Relaxed structures: Hf3GeN

Superlattices of Hf3GeN and Hf3SnN were built with (001) interfaces. Each has n planes of Ge and then n of Sn, and n was varied. Indices refer to the conventional cell of the ordered crystal (Cmcm). Each stands free: its atoms and lattice relaxed, so the two kinds of layer share one in-plane lattice. The two pure crystals are given unstrained, in the same structure.

Hf6SnGeN2 (Amm2), 1 + 1 superlattice, relaxed in PBEsol (VASP):
{"group": "Amm2", "cell": {"a": 8.648, "b": 3.384, "c": 11.235}, "sites": [["Ge", "2b", 0.5, 0, 0.7443], ["Hf", "2a", 0, 0, 0.9591], ["Hf", "2b", 0.5, 0, 0.0541], ["Hf", "4c", 0.2113, 0, 0.6252], ["Hf", "4c", 0.3073, 0, 0.371], ["N", "4c", 0.254, 0, 0.9984], ["Sn", "2a", 0, 0, 0.2533]]}

Hf6SnGeN2 (C2/m), 2 + 2 superlattice, relaxed in PBEsol (VASP):
{"group": "C2/m", "cell": {"a": 11.257, "b": 3.379, "c": 17.299, "beta": 90.1}, "sites": [["Ge", "4i", 0.2445, 0.5, 0.8782], ["Hf", "4i", 0.0394, 0, 0.3715], ["Hf", "4i", 0.0556, 0, 0.8788], ["Hf", "4i", 0.1248, 0.5, 0.5211], ["Hf", "4i", 0.1257, 0.5, 0.7342], ["Hf", "4i", 0.1279, 0.5, 0.2179], ["Hf", "4i", 0.1296, 0.5, 0.0262], ["N", "2a", 0, 0, 0], ["N", "2c", 0, 0, 0.5], ["N", "4i", 0.001, 0, 0.2442], ["Sn", "4i", 0.2466, 0.5, 0.3715]]}

Hf3SnN (Cmcm), relaxed in PBEsol (VASP):
{"group": "Cmcm", "cell": {"a": 3.326, "b": 11.734, "c": 8.818}, "sites": [["Hf", "4c", 0, 0.0384, 0.75], ["Hf", "8f", 0, 0.378, 0.5424], ["N", "4a", 0, 0, 0], ["Sn", "4c", 0, 0.2561, 0.25]]}
